Relaxed crystal structures

Tm5AsS4 (Immm), relaxed in r2SCAN:
{"group": "Immm", "cell": {"a": 3.881, "b": 5.476, "c": 19.29}, "sites": [["Tm", "2a", 0, 0, 0], ["Tm", "4i", 0, 0, 0.2005], ["Tm", "4i", 0, 0, 0.3974], ["As", "2d", 0.5, 0, 0.5], ["S", "4j", 0.5, 0, 0.1012], ["S", "4j", 0.5, 0, 0.2983]]}

Th5SiSe4 (Immm), relaxed in r2SCAN:
{"group": "Immm", "cell": {"a": 4.268, "b": 5.958, "c": 20.903}, "sites": [["Th", "2a", 0, 0, 0], ["Th", "4i", 0, 0, 0.202], ["Th", "4i", 0, 0, 0.4042], ["Si", "2d", 0.5, 0, 0.5], ["Se", "4j", 0.5, 0, 0.101], ["Se", "4j", 0.5, 0, 0.3009]]}

Th5AsP4 (Immm), relaxed in r2SCAN:
{"group": "Immm", "cell": {"a": 4.167, "b": 5.899, "c": 20.861}, "sites": [["Th", "2a", 0, 0, 0], ["Th", "4i", 0, 0, 0.1998], ["Th", "4i", 0, 0, 0.3963], ["As", "2d", 0.5, 0, 0.5], ["P", "4j", 0.5, 0, 0.0999], ["P", "4j", 0.5, 0, 0.2988]]}

La5AsS4 (Immm), relaxed in r2SCAN:
{"group": "Immm", "cell": {"a": 4.222, "b": 5.954, "c": 20.986}, "sites": [["La", "2a", 0, 0, 0], ["La", "4i", 0, 0, 0.2002], ["La", "4i", 0, 0, 0.3975], ["As", "2d", 0.5, 0, 0.5], ["S", "4j", 0.5, 0, 0.1007], ["S", "4j", 0.5, 0, 0.2983]]}

Zr5PS4 (Immm), relaxed in r2SCAN:
{"group": "Immm", "cell": {"a": 3.651, "b": 5.15, "c": 19.401}, "sites": [["Zr", "2a", 0, 0, 0], ["Zr", "4i", 0, 0, 0.2138], ["Zr", "4i", 0, 0, 0.4128], ["P", "2d", 0.5, 0, 0.5], ["S", "4j", 0.5, 0, 0.1063], ["S", "4j", 0.5, 0, 0.309]]}
